Relaxed surfaces of HfTiCu (P4/nmm)

Miller indices refer to the conventional cell with roughly a = 3.1 Å, c = 10.7 Å. A slab's termination, or an adsorbate's site, needn't be the most stable one. Unless it was free, the lattice is the bulk crystal's, which may come from another functional.

A (103) slab (8 Cu, 8 Hf and 8 Ti atoms), relaxed in r2SCAN:
24
Lattice="3.0679 0 0 0 14.1334 0 0 0 22.35" pbc="T T F"
Hf 2.301 7.871 7.54
Cu 0.767 5.49 7.708
Ti 0.767 0.908 7.828
Ti 2.301 3.238 7.761
Hf 0.767 10.518 7.755
Cu 2.301 12.844 7.977
Cu 0.767 3.405 9.836
Hf 2.301 5.817 9.904
Ti 0.767 13.061 10.029
Ti 2.301 1.278 10.095
Hf 0.767 8.474 10.073
Cu 2.301 10.894 10.064
Cu 0.767 1.39 12.286
Hf 2.301 3.81 12.277
Ti 0.767 11.006 12.255
Ti 2.301 13.357 12.321
Hf 0.767 6.467 12.446
Cu 2.301 8.879 12.514
Cu 0.767 13.573 14.373
Ti 2.301 11.376 14.522
Hf 2.301 1.766 14.595
Cu 2.301 6.794 14.642
Ti 0.767 9.046 14.589
Hf 0.767 4.413 14.81

A (103) slab with S added as an adsorbate (16 Cu, 16 Hf, 1 S and 16 Ti atoms), relaxed in r2SCAN with the first 24 atoms held:
49
Lattice="6.1359 0 0 0 14.1334 0 0 0 22.35" pbc="T T F"
Hf 2.301 7.871 6.29
Hf 5.369 7.871 6.29
Ti 2.301 3.238 6.511
Ti 5.369 3.238 6.511
Cu 0.767 5.49 6.458
Cu 3.835 5.49 6.458
Hf 0.767 10.518 6.505
Hf 3.835 10.518 6.505
Ti 0.767 0.908 6.578
Ti 3.835 0.908 6.578
Cu 2.301 12.844 6.727
Cu 5.369 12.844 6.727
Cu 0.767 3.405 8.586
Cu 3.835 3.405 8.586
Hf 2.301 5.817 8.654
Hf 5.369 5.817 8.654
Ti 2.301 1.278 8.845
Ti 5.369 1.278 8.845
Hf 0.767 8.474 8.823
Hf 3.835 8.474 8.823
Cu 2.301 10.894 8.814
Cu 5.369 10.894 8.814
Ti 0.767 13.061 8.779
Ti 3.835 13.061 8.779
Cu 0.724 1.39 11.047
Cu 3.878 1.39 11.047
Hf 2.301 3.796 11.026
Hf 5.369 3.81 11.024
Ti 0.784 11.013 11.035
Ti 3.818 11.013 11.035
Ti 5.369 13.348 11.038
Ti 2.301 13.39 11.051
Hf 0.766 6.455 11.193
Hf 3.836 6.455 11.193
Cu 5.369 8.869 11.247
Cu 2.301 8.85 11.288
Cu 0.703 13.609 13.097
Cu 3.899 13.609 13.097
Hf 2.301 1.731 13.332
Ti 5.369 11.426 13.263
Ti 2.301 11.552 13.326
Hf 5.369 1.791 13.369
Cu 2.301 6.755 13.356
Cu 5.369 6.791 13.374
Ti 0.709 9.017 13.362
Ti 3.893 9.017 13.362
Hf 0.767 4.399 13.556
Hf 3.835 4.399 13.556
S 2.301 9.759 14.954

A (103) slab with S added as an adsorbate (16 Cu, 16 Hf, 1 S and 16 Ti atoms), relaxed in r2SCAN with the first 24 atoms held:
49
Lattice="6.1359 0 0 0 14.1334 0 0 0 22.35" pbc="T T F"
Hf 2.301 7.871 6.29
Hf 5.369 7.871 6.29
Ti 2.301 3.238 6.511
Ti 5.369 3.238 6.511
Cu 0.767 5.49 6.458
Cu 3.835 5.49 6.458
Hf 0.767 10.518 6.505
Hf 3.835 10.518 6.505
Ti 0.767 0.908 6.578
Ti 3.835 0.908 6.578
Cu 2.301 12.844 6.727
Cu 5.369 12.844 6.727
Cu 0.767 3.405 8.586
Cu 3.835 3.405 8.586
Hf 2.301 5.817 8.654
Hf 5.369 5.817 8.654
Ti 2.301 1.278 8.845
Ti 5.369 1.278 8.845
Hf 0.767 8.474 8.823
Hf 3.835 8.474 8.823
Cu 2.301 10.894 8.814
Cu 5.369 10.894 8.814
Ti 0.767 13.061 8.779
Ti 3.835 13.061 8.779
Cu 0.767 1.404 11.017
Cu 3.835 1.406 11.031
Hf 2.302 3.814 11.024
Hf 5.368 3.814 11.024
Ti 0.767 11.048 11.045
Ti 3.835 11.017 11.006
Ti 2.314 13.378 11.069
Ti 5.355 13.378 11.069
Hf 0.767 6.457 11.19
Hf 3.835 6.472 11.188
Cu 2.183 8.89 11.238
Cu 5.487 8.89 11.238
Cu 0.767 13.587 13.075
Cu 3.835 13.567 13.113
Ti 3.835 9.011 13.175
Hf 2.306 1.777 13.339
Hf 5.364 1.777 13.339
Ti 2.331 11.371 13.346
Ti 5.339 11.371 13.346
Cu 2.314 6.78 13.386
Cu 5.356 6.78 13.386
Ti 0.767 8.99 13.488
Hf 0.767 4.417 13.56
Hf 3.835 4.407 13.555
S 0.767 10.7 15.067

A (103) slab with S added as an adsorbate (16 Cu, 16 Hf, 1 S and 16 Ti atoms), relaxed in r2SCAN with the first 24 atoms held:
49
Lattice="6.1359 0 0 0 14.1334 0 0 0 22.35" pbc="T T F"
Hf 2.301 7.871 6.29
Hf 5.369 7.871 6.29
Ti 2.301 3.238 6.511
Ti 5.369 3.238 6.511
Cu 0.767 5.49 6.458
Cu 3.835 5.49 6.458
Hf 0.767 10.518 6.505
Hf 3.835 10.518 6.505
Ti 0.767 0.908 6.578
Ti 3.835 0.908 6.578
Cu 2.301 12.844 6.727
Cu 5.369 12.844 6.727
Cu 0.767 3.405 8.586
Cu 3.835 3.405 8.586
Hf 2.301 5.817 8.654
Hf 5.369 5.817 8.654
Ti 2.301 1.278 8.845
Ti 5.369 1.278 8.845
Hf 0.767 8.474 8.823
Hf 3.835 8.474 8.823
Cu 2.301 10.894 8.814
Cu 5.369 10.894 8.814
Ti 0.767 13.061 8.779
Ti 3.835 13.061 8.779
Cu 0.767 1.382 11.045
Ti 0.767 10.979 11.004
Ti 3.835 11.003 11.009
Cu 3.835 1.389 11.065
Hf 2.287 3.811 11.055
Hf 5.383 3.811 11.055
Ti 2.304 13.34 11.058
Ti 5.366 13.34 11.058
Hf 0.767 6.493 11.173
Hf 3.835 6.454 11.163
Cu 2.362 8.866 11.29
Cu 5.308 8.866 11.29
Cu 0.767 13.544 13.078
Cu 3.835 13.571 13.093
Ti 0.767 9.017 13.321
Ti 2.294 11.372 13.268
Ti 5.375 11.372 13.268
Hf 2.313 1.71 13.375
Hf 5.357 1.71 13.375
Cu 2.391 6.843 13.371
Cu 5.279 6.843 13.371
Ti 3.835 9.079 13.393
Hf 3.835 4.453 13.522
Hf 0.767 4.616 13.594
S 0.767 2.642 15.146
